Relaxed structures: P63/mmc Hf(10-11) on Im-3m Fe(110)

2 cells of Hf(10-11) on 6 of Fe(110), with [2-1-1-3] along [001]; the film is strained by −0.4% and −4.8% in the plane and +2.1% along its normal. The learned potential PET-MAD placed the film on the substrate, for up to three pairs of terminations. DFT then relaxed up to 6 Å on each side of the interface, with the rest of the substrate held and the rest of the film rigid, and the same atoms of each slab alone.

The strained slab of P63/mmc Hf(10-11) alone (Hf20), relaxed in r2SCAN+rVV10:
20
Lattice="-3.2966 -4.6621 0 4.1208 -4.6621 0 0 0 24" pbc="T T F"
Hf 2.884 -5.584 6.941
Hf 0.823 -3.253 6.941
Hf -0.057 -6.082 7.324
Hf -2.117 -3.75 7.324
Hf 2.792 -3.648 9.323
Hf 0.731 -1.317 9.323
Hf 1.866 -6.479 9.71
Hf -0.194 -4.148 9.71
Hf -0.513 -6.339 11.819
Hf -2.574 -4.008 11.819
Hf 1.817 -4.496 12.181
Hf -0.243 -2.165 12.181
Hf 1.476 -6.717 14.284
Hf -0.584 -4.386 14.284
Hf 3.828 -4.897 14.723
Hf 1.767 -2.566 14.723
Hf 1.343 -4.809 16.698
Hf -0.718 -2.478 16.698
Hf 0.45 -7.636 17.036
Hf -1.61 -5.305 17.036
